Relaxed structures from a DFT study of a Si dangling bond (backed by three Si) near the interface of ZrO2/SiO2 on Si(001)

They can include metastable forms and reference structures, such as a clean host or a free molecule. Learned potentials proposed many of the starting structures, and made any amorphous part.

A periodic cell (H7O260Si244Zr66, charge -1), relaxed in HSE06:
577
Lattice="10.8885 10.8885 0 -10.8885 10.8885 0 1.0815 -0.3679 38.1182" pbc="T T T"
O -2.561 8.1 0.227
O -8.028 13.602 0.166
O 2.86 13.602 0.166
O -2.561 18.988 0.227
Si -1.422 9.256 0.293
Si -6.852 14.725 0.306
Si 4.036 14.725 0.307
Si -1.422 20.144 0.293
Si 1.602 1.715 0.436
Si 2.009 7.041 0.395
Si 1.601 12.603 0.436
Si 2.009 17.93 0.395
Si -3.681 6.963 0.521
Si -6.78 9.377 0.458
Si 4.108 9.376 0.457
Si -3.681 17.851 0.521
Si -1.708 3.561 0.646
Si -3.379 12.673 0.599
Si 7.509 12.673 0.6
Si -1.708 14.45 0.645
Si 0.248 8.136 1.573
Si -8.058 10.931 1.649
Si 2.83 10.931 1.648
Si 0.248 19.024 1.573
Si 3.028 5.447 1.737
Si -2.407 10.892 1.741
Si 8.481 10.892 1.742
Si -5.215 13.656 1.684
Si 5.673 13.656 1.685
Si 3.028 16.336 1.738
Si -2.577 5.375 1.828
Si -5.25 8.18 1.775
Si 5.639 8.179 1.774
Si -2.577 16.263 1.827
Si 0.107 2.747 1.875
Si 0.107 13.636 1.875
Si -1.1 6.783 3.023
Si -9.359 9.523 3.026
Si 1.529 9.524 3.026
Si -6.615 12.257 3.007
Si 4.272 12.256 3.006
Si -1.1 17.671 3.023
Si 1.562 4.145 3.091
Si -3.854 9.56 3.076
Si 7.035 9.558 3.076
Si 1.562 15.034 3.091
Si -1.102 1.28 3.215
Si -3.964 4.097 3.184
Si -6.547 6.787 3.151
Si 4.342 6.787 3.15
Si -1.103 12.17 3.215
Si -3.963 14.985 3.183
Si -7.975 8.18 4.412
Si -2.482 8.154 4.399
Si 2.913 8.178 4.41
Si -5.258 10.905 4.413
Si 5.629 10.903 4.41
Si -7.959 13.618 4.406
Si 2.929 13.618 4.405
Si -2.481 19.041 4.399
Si -2.538 2.697 4.461
Si 0.215 5.476 4.465
Si -10.632 10.825 4.522
Si 0.256 10.826 4.522
Si -2.538 13.586 4.462
Si 0.215 16.365 4.466
Si -5.246 5.456 4.562
Si -5.246 16.343 4.562
Si -1.155 4.081 5.799
Si 4.253 4.07 5.832
Si -3.832 6.826 5.831
Si 1.569 6.834 5.806
Si -6.603 9.533 5.789
Si -1.152 9.488 5.824
Si 4.285 9.531 5.788
Si -9.281 12.249 5.815
Si -3.906 12.243 5.808
Si 6.981 12.24 5.803
Si 1.605 12.251 5.814
Si -1.156 14.969 5.8
Si 4.251 14.96 5.832
Si -3.831 17.712 5.831
Si 1.568 17.723 5.806
Si -1.15 20.375 5.824
Si -2.527 10.876 7.144
Si 8.362 10.876 7.139
Si 0.214 2.718 7.159
Si -2.496 5.439 7.191
Si 2.91 5.462 7.163
Si 0.207 8.148 7.192
Si -5.226 8.183 7.167
Si 5.661 8.179 7.166
Si -7.935 10.897 7.191
Si 2.95 10.896 7.187
Si -5.251 13.606 7.171
Si 0.212 13.607 7.162
Si 5.639 13.606 7.165
Si -2.496 16.326 7.194
Si 2.911 16.354 7.165
Si 0.21 19.038 7.195
Si -1.173 1.351 8.501
Si -3.891 4.071 8.523
Si 1.562 4.104 8.518
Si -6.595 6.804 8.523
Si 4.296 6.796 8.522
Si -9.314 9.519 8.531
Si -3.863 9.54 8.535
Si 1.568 9.521 8.527
Si 7.028 9.537 8.529
Si -1.175 12.243 8.507
Si -3.888 14.959 8.53
Si 1.559 14.997 8.519
Si -1.147 6.8 8.565
Si -6.573 12.257 8.558
Si 4.313 12.258 8.55
Si -1.143 17.686 8.566
Si 2.95 2.774 9.87
Si -5.237 5.438 9.887
Si 0.21 5.434 9.911
Si 5.644 5.428 9.898
Si -7.928 8.181 9.898
Si -2.526 8.166 9.911
Si 2.951 8.172 9.886
Si 8.368 8.17 9.909
Si -5.196 10.902 9.91
Si 0.161 10.857 9.861
Si 5.695 10.905 9.897
Si 11.058 10.863 9.855
Si -2.546 13.583 9.893
Si 8.351 13.59 9.881
Si 2.954 13.667 9.865
Si 0.214 16.327 9.92
Si 1.565 1.363 11.106
Si 1.558 12.262 11.097
Si -1.202 4.079 11.226
Si 1.584 6.813 11.246
Si 6.988 6.805 11.246
Si 4.355 9.526 11.225
Si -1.203 14.967 11.225
Si 4.318 4.082 11.314
Si -3.914 6.815 11.252
Si -6.53 9.53 11.251
Si -1.196 9.535 11.303
Si 9.712 9.53 11.293
Si -3.866 12.237 11.333
Si 7.028 12.242 11.314
Si 4.313 14.994 11.298
Si 1.591 17.706 11.254
Si 2.966 10.969 12.426
Si 0.178 2.649 12.458
Si -7.906 10.986 12.45
Si 0.174 13.537 12.464
Si -2.55 5.465 12.594
Si 2.961 5.504 12.633
Si 0.212 8.163 12.602
Si -2.552 16.343 12.607
Si 2.984 16.416 12.647
Si 0.236 19.071 12.616
Si -5.193 8.19 12.687
Si 5.682 8.171 12.661
Si 8.337 10.848 12.723
Si -5.239 13.577 12.719
Si 5.68 13.62 12.682
Si -2.586 10.821 12.752
Si 1.541 4.025 13.742
Si 1.537 14.935 13.727
Si -9.187 9.598 13.783
Si 1.662 9.598 13.764
Si -1.114 12.202 13.947
Si 4.278 12.203 13.949
Si -1.171 6.821 13.962
Si -6.563 12.108 14.027
Si 9.792 12.209 13.957
Si 7.012 15.019 14.048
Si -1.153 17.706 13.951
Si 4.252 6.911 14.076
Si -6.641 6.957 14.097
Si -3.883 14.994 14.05
Si -3.965 9.523 14.234
Si 7.008 9.475 14.173
Si 2.66 2.492 15.085
Si 0.043 5.176 15.079
Si 2.619 13.409 15.091
Si 0.046 16.067 15.087
Si 0.578 0.181 15.18
Si -2.166 2.971 15.208
Si 3.278 8.774 15.236
Si 5.097 10.399 15.245
Si 0.558 11.075 15.179
Si -2.162 13.852 15.216
Si -5.035 5.782 15.338
Si 5.86 5.759 15.344
Si -7.524 8.866 15.269
Si 8.247 7.841 15.493
Si -2.669 7.881 15.487
O 1.561 1.403 15.624
Si -5.719 10.487 15.575
O 1.563 12.282 15.621
O -1.051 4.084 15.691
O -1.046 14.971 15.689
O -3.816 6.763 15.797
O 7.067 6.762 15.791
H 0.82 5.801 16.173
H 0.825 16.686 16.18
O 3.044 3.328 16.434
O 3.04 14.212 16.441
O 0.323 10.258 16.586
H 5.374 10.824 16.647
O -2.697 13.096 16.563
O 8.163 13.104 16.55
O 0.321 21.151 16.59
O 2.5 8.665 16.711
O 2.496 19.554 16.702
O 5.138 5.406 16.764
O 5.15 16.273 16.757
O -1.98 8.105 16.985
O -1.982 18.987 16.989
Si 1.304 20.262 17.546
Si 1.293 9.374 17.554
Si 2.586 3.394 17.977
O -0.845 5.943 18.046
Si 2.586 14.286 17.987
O -4.4 14.447 17.961
O 6.475 14.425 17.995
O -0.843 16.832 18.047
O 1.074 4.015 18.121
Si -3.013 13.623 18.053
Si 7.875 13.618 18.052
O 1.074 14.899 18.128
Si 5.318 4.649 18.167
Si -1.099 7.534 18.224
Si 5.321 15.538 18.169
Si -1.089 18.423 18.23
O 0.345 19.159 18.248
O 0.342 8.269 18.251
O -1.658 3.503 18.529
O -1.656 14.396 18.538
O -8.25 12.811 18.616
O 2.648 12.809 18.616
O 3.829 4.208 18.661
Si -0.381 4.521 18.679
O -8.925 10.27 18.727
O 1.972 10.274 18.719
O 3.828 15.103 18.664
Si -0.382 15.412 18.686
O -3.384 12.426 19.047
O 7.519 12.396 19.024
O -4.959 5.578 19.354
O 5.927 5.572 19.356
Si -8.837 11.655 19.551
Si 2.055 11.656 19.555
O -1.853 7.779 19.674
O -1.852 18.668 19.676
O 0.548 1.253 19.955
O 0.553 12.141 19.953
O -4.236 10.125 20.057
O 6.648 10.118 20.051
O -0.177 4.744 20.262
Si -3.352 11.472 20.329
Si 7.537 11.464 20.326
O -0.173 15.64 20.267
O -1.771 11.147 20.558
O 9.115 11.139 20.568
Si -4.522 5.209 20.868
O -7.963 11.494 20.904
O 2.93 11.489 20.903
Si -4.522 16.096 20.871
Si -0.495 1.031 21.139
Si -0.494 11.922 21.137
O -3.075 4.569 21.16
O -3.074 15.459 21.163
Si -1.69 8.01 21.273
Si -1.687 18.9 21.274
Zr -4.914 8.825 21.351
Zr 5.976 8.823 21.36
O -5.61 15.062 21.519
O 5.278 15.062 21.515
O -4.546 6.673 21.581
O 6.346 6.674 21.58
O -0.527 8.966 21.685
O -3.827 12.138 21.718
O 7.053 12.137 21.707
O -0.522 19.854 21.683
O 3.254 5.781 21.767
O 3.254 16.669 21.767
Zr -1.171 4.48 21.875
Zr -1.171 15.37 21.878
O -0.855 2.419 21.963
O -6.75 8.254 21.993
O 4.137 8.253 21.983
O -0.852 13.309 21.962
O -1.568 6.604 22.129
O -3.045 8.58 22.074
O 7.848 8.582 22.076
O -1.566 17.494 22.131
O 2.846 3.175 22.239
O 2.848 14.062 22.237
Si 3.892 4.387 22.281
O 1.547 7.701 22.259
Si 3.892 15.274 22.28
O 1.547 18.587 22.263
O 0.179 0.298 22.423
O 0.18 11.187 22.42
Si 3.016 7.202 22.479
Si 3.016 18.089 22.482
O -5.495 10.288 22.659
O 5.392 10.289 22.659
Zr -7.761 11.939 22.812
Zr 3.129 11.939 22.815
O 0.388 4.813 23.234
Zr 0.69 9.243 23.215
O 0.39 15.701 23.235
Zr 0.692 20.132 23.217
Zr -3.316 6.645 23.397
O -8.3 9.982 23.372
O 2.589 9.981 23.37
Zr -3.314 17.534 23.398
Zr -4.312 11.766 23.607
Zr 6.577 11.768 23.604
O -6.02 12.832 23.669
O 4.869 12.832 23.669
O 1.605 1.836 23.823
O 1.606 12.725 23.824
O 3.856 4.606 23.936
O -4.424 5.033 23.944
O 3.857 15.492 23.935
O -4.423 15.923 23.945
Zr -0.455 1.562 24.047
O -2.039 4.893 24.023
Zr -0.454 12.451 24.047
O -2.038 15.782 24.023
O 3.342 7.221 24.145
O 5.882 7.628 24.148
O -2.475 12.904 24.1
O 8.411 12.903 24.096
O 3.342 18.105 24.148
O -5.006 7.625 24.153
Zr -6.449 9.217 24.227
Zr 4.438 9.22 24.23
Zr 1.849 3.847 24.251
Zr 1.85 14.735 24.252
Zr -0.47 6.045 24.822
O 0.569 7.853 24.782
O -0.249 10.642 24.848
O 10.639 10.642 24.849
Zr -0.469 16.933 24.824
O 0.57 18.741 24.784
O -2.174 7.458 24.87
O -2.173 18.347 24.871
O -4.657 10.175 24.986
O 6.233 10.177 24.984
Zr 5.031 5.947 25.104
Zr -3.378 14.527 25.142
Zr 7.511 14.527 25.142
Zr 5.031 16.834 25.105
O -7.174 11.213 25.206
O 3.715 11.213 25.204
O 0.112 3.086 25.357
O 0.113 13.973 25.357
O 1.372 5.498 25.554
O -4.317 12.592 25.621
O 6.572 12.592 25.619
O 1.372 16.386 25.556
Zr -6.358 13.093 25.817
Zr 4.532 13.093 25.819
O 2.711 3.037 25.995
O 2.712 13.925 25.995
Zr 2.137 7.326 26.136
O -7.181 8.773 26.138
O 3.708 8.773 26.138
O -5.299 14.917 26.061
O 5.589 14.916 26.061
Zr 2.139 18.215 26.137
O -4.19 6.287 26.458
O 6.697 6.289 26.458
O 3.75 6.039 26.638
O -2.283 9.78 26.629
O 8.606 9.78 26.63
O 3.75 16.926 26.639
O -1.108 6.019 26.703
O -1.108 16.908 26.704
Zr -2.586 7.596 26.88
Zr 8.303 7.596 26.881
Zr -0.364 10.437 26.914
Zr 10.525 10.437 26.914
Zr -4.077 10.67 26.862
Zr 6.812 10.67 26.861
O 1.477 0.796 27.006
O -2.898 3.763 27.043
O 1.286 9.143 27.012
Zr -7.854 10.475 27.037
Zr 3.034 10.475 27.037
O 1.477 11.685 27.006
O -2.898 14.652 27.043
O 1.287 20.031 27.012
O -0.95 1.476 27.171
O -0.95 12.364 27.171
Zr 0.942 2.74 27.258
Zr 0.942 13.628 27.259
O -6.172 11.799 27.468
O 4.716 11.798 27.467
O -4.394 8.853 27.698
O 6.493 8.855 27.698
Zr -4.384 4.925 28.022
Zr -4.385 15.814 28.021
O -0.907 7.957 28.133
O -0.907 18.845 28.134
O 1.893 6.881 28.19
O 1.894 17.77 28.191
O -0.494 3.94 28.328
O -3.622 12.043 28.303
O 7.266 12.043 28.303
O -0.494 14.829 28.328
O 2.254 3.773 28.453
Zr -1.995 13.392 28.543
Zr 8.894 13.392 28.544
O 2.254 14.661 28.453
Zr 3.362 5.481 28.639
O -5.972 14.576 28.608
O 4.917 14.575 28.607
Zr 3.362 16.369 28.64
O -2.855 6.194 28.675
O -2.855 17.083 28.675
Zr -0.924 5.891 28.875
Zr -0.924 16.779 28.877
O -5.681 6.409 28.987
O 5.207 6.41 28.986
O -8.086 9.692 29.023
O 2.802 9.692 29.023
O -0.262 10.349 29.016
O 10.626 10.349 29.017
Zr 0.836 8.531 29.127
Zr 0.836 19.42 29.128
Zr -5.282 12.779 29.349
Zr 5.607 12.779 29.349
O 0.889 1.893 29.533
Zr -5.103 8.343 29.542
Zr 5.785 8.344 29.542
O 0.89 12.781 29.533
O -3.585 14.358 29.562
O 7.304 14.358 29.562
O -5.477 10.508 29.811
O 5.411 10.508 29.811
O -7.159 12.41 30.037
O 3.729 12.41 30.037
O 0.159 6.971 30.259
O 0.159 17.859 30.26
Zr 2.344 2.975 30.359
O 9.241 12.75 30.433
O -1.647 12.75 30.433
Zr 2.345 13.863 30.36
O 2.87 5.116 30.52
O 2.871 16.004 30.521
O -3.499 8.236 30.551
O 7.389 8.237 30.55
Zr -7.274 10.373 30.679
Zr 3.614 10.373 30.679
Zr -0.002 11.383 30.75
Zr 10.887 11.383 30.751
O -1.33 4.637 30.938
O -1.331 15.526 30.938
O 0.925 9.376 31.043
O 0.924 20.265 31.044
O -6.441 8.501 31.074
O 4.447 8.501 31.073
O -5.034 13.388 31.419
O 5.855 13.388 31.419
Zr -2.964 14.143 31.57
Zr 7.925 14.143 31.571
O 1.951 0.877 31.775
O 1.951 11.765 31.775
O 1.073 3.695 31.856
O 1.073 14.583 31.856
Si -3.171 8.429 32.119
Si 7.717 8.43 32.119
O 3.532 3.41 32.222
Si -0.295 4.505 32.158
O 3.531 14.298 32.223
Si -0.295 15.394 32.158
O -3.805 4.943 32.27
Zr 0.28 7.9 32.327
O -3.805 15.832 32.27
Zr 0.28 18.788 32.327
O 2.43 7.227 32.434
O -1.707 7.88 32.376
O 2.43 18.115 32.435
O -1.707 18.769 32.375
O -3.424 9.972 32.505
O 7.464 9.972 32.505
O -1.006 10.986 32.455
O 9.882 10.986 32.456
Zr 2.532 5.197 32.641
Zr 2.532 16.086 32.642
Si -6.051 13.497 32.688
Si 4.837 13.497 32.689
O 0.356 5.838 32.779
O -3.054 12.614 32.812
O 7.834 12.614 32.813
O 0.356 16.727 32.779
O -4.355 7.602 32.946
O 6.533 7.602 32.945
O -7.686 9.857 32.876
O 3.202 9.857 32.875
Si -2.471 11.149 33.112
Si 8.417 11.149 33.112
O -6.637 12.023 33.058
O 4.252 12.022 33.059
O 4.757 5.966 33.157
Zr -6.81 7.978 33.157
Zr 4.078 7.979 33.157
Si -8.146 11.382 33.162
Si 2.742 11.382 33.162
O 4.757 16.855 33.158
O -1.083 3.61 33.29
Si -4.488 5.956 33.291
Si 6.401 5.956 33.291
O -1.084 14.498 33.29
O -5.455 14.196 34.036
O 5.434 14.195 34.036
O 0.297 8.721 34.132
O 0.297 19.61 34.132
O 1.925 0.796 34.486
O 1.925 11.685 34.486
O 2.439 5.232 34.599
O 2.439 16.121 34.599
O -3.68 5.846 34.702
O -2.614 10.97 34.733
O 8.274 10.97 34.733
O -3.68 16.735 34.702
Si -0.881 3.445 34.943
Si -0.881 14.333 34.942
O 3.421 7.634 35.007
O 3.421 18.522 35.007
O 0.639 2.887 35.298
O 0.639 13.775 35.298
O -1.622 7.462 35.446
O -1.622 18.351 35.446
O 3.497 2.526 35.526
O -1.244 4.911 35.506
O -2.074 13.396 35.455
O 3.497 13.414 35.526
O 8.814 13.396 35.455
O -1.244 15.8 35.505
Si 1.968 1.943 35.642
Si 2.449 6.472 35.635
Si -0.133 8.141 35.568
Si 1.968 12.832 35.642
Si -5.768 13.675 35.566
Si 5.121 13.675 35.566
Si 2.449 17.361 35.635
Si -0.133 19.03 35.568
Si -2.394 6.059 35.683
O -4.67 12.461 35.702
O 6.218 12.461 35.703
Si -2.394 16.947 35.682
Si -3.059 12.138 35.756
Si 7.829 12.138 35.757
O 0.945 6.995 35.921
O 0.945 17.883 35.922
O -0.083 9.213 36.815
O -5.448 14.669 36.819
O 5.44 14.669 36.82
O -0.083 20.101 36.815
O 1.889 1.236 37.096
O 2.875 5.903 37.094
O 1.888 12.125 37.096
O 2.875 16.791 37.094
O -3.025 5.999 37.175
O -3.024 16.887 37.175
O -2.728 11.681 37.257
O 8.16 11.681 37.258
H -0.155 3.615 37.431
H -5.052 9.582 37.365
H 5.837 9.582 37.365
H -0.155 14.504 37.43
O -6.782 7.88 38.094
O 4.106 7.88 38.094
